Relaxed surfaces of SnHfO4 (P2/c)

Miller indices refer to the conventional cell with roughly a = 4.8 Å, b = 5.8 Å, c = 5.3 Å, beta = 90.5°. A slab's termination, or an adsorbate's site, needn't be the most stable one. Unless it was free, the lattice is the bulk crystal's, which may come from another functional.

A (11-1) slab (8 Hf, 32 O and 8 Sn atoms), relaxed in r2SCAN:
48
Lattice="7.1903 0 0 -3.3108 6.7305 0 0 0 26.5023" pbc="T T F"
O -0.427 4.9 7.569
O 4.568 2.686 7.931
O 2.347 4.645 7.862
O 0.631 2.257 8.445
Sn 2.686 2.82 8.504
Hf 0.979 5.893 8.528
O 2.704 0.708 8.634
Hf -1.063 3.51 8.777
Sn 0.772 0.296 9.12
O 5.932 0.354 9.368
O -2.362 5.087 9.622
O 0.436 4.796 10.054
O 2.884 3.063 10.51
O 5.678 2.86 10.806
O 0.792 0.9 11.058
Sn 5.927 0.961 11.44
Hf 4.324 4.329 11.489
O 3.916 0.489 11.57
O 2.726 5.618 11.831
Hf 2.386 1.782 12.033
Sn 0.709 5.153 12.015
O -1.321 5.239 12.478
O 0.953 3.251 12.649
O 3.766 3.039 13.041
O 6.167 1.245 13.462
O 1.789 1.033 13.854
O 0.753 5.776 14.024
Hf 0.356 2.502 14.47
Sn -1.277 5.861 14.487
O 3.896 5.396 14.672
O -1.174 3.795 14.932
Hf 2.297 6.685 15.013
Sn 4.005 3.323 15.063
O 1.95 3.384 15.444
O 4.255 1.424 15.697
O -0.142 1.221 15.993
O -1.005 6.219 16.449
O 1.793 5.927 16.88
O 4 3.93 17.134
Sn 1.97 3.988 17.382
Hf 3.805 0.774 17.726
O 0.038 3.576 17.868
Sn 0.056 1.464 17.998
Hf -1.547 5.121 17.975
O 2.112 2.027 18.057
O 5.365 1.598 18.571
O -2.916 6.369 18.64
O -0.142 6.115 18.933

A (111) slab (8 Hf, 32 O and 8 Sn atoms), relaxed in r2SCAN:
48
Lattice="7.0524 0 0 3.2363 6.7666 0 0 0 26.6112" pbc="T T F"
O 7.944 6.207 7.79
O 0.666 0.041 7.881
O 5.584 4.232 7.979
O 2.404 3.673 8.468
Sn 5.914 0.776 8.61
Hf 7.426 4.469 8.628
O 7.272 2.308 8.819
Sn 4.005 4.985 8.895
Hf 2.111 1.499 9.004
O 4.239 1.69 9.394
O 5.507 6.388 9.78
O 9.627 6.15 10.047
O 7.303 4.475 10.636
O 4.449 4.191 10.826
O 2.12 2.143 10.951
Hf 4.186 2.279 11.456
O 6.186 1.764 11.606
Sn 5.813 5.624 11.615
O 4.101 0.185 11.936
Hf 9.315 6.375 12.028
Sn 7.69 3.05 12.054
O 4.269 6.516 12.552
O 9.131 4.464 12.727
O 6.326 4.273 13.095
O 3.963 2.493 13.516
O 1.158 2.303 13.884
O 6.02 0.251 14.06
Hf 0.974 0.392 14.583
Sn 2.598 3.716 14.557
O 6.187 6.582 14.676
Sn 4.475 1.143 14.996
O 4.103 5.003 15.005
Hf 6.103 4.488 15.155
O 8.169 4.623 15.66
O 5.839 2.576 15.786
O 2.985 2.292 15.976
O 0.662 0.617 16.564
O 4.781 0.378 16.831
O 6.049 5.076 17.217
Hf 8.178 5.268 17.607
Sn 6.284 1.782 17.717
O 3.016 4.459 17.792
Hf 2.863 2.298 17.983
Sn 4.375 5.991 18.001
O 7.885 3.093 18.143
O 4.705 2.535 18.632
O 9.623 6.725 18.73
O 2.344 0.559 18.821
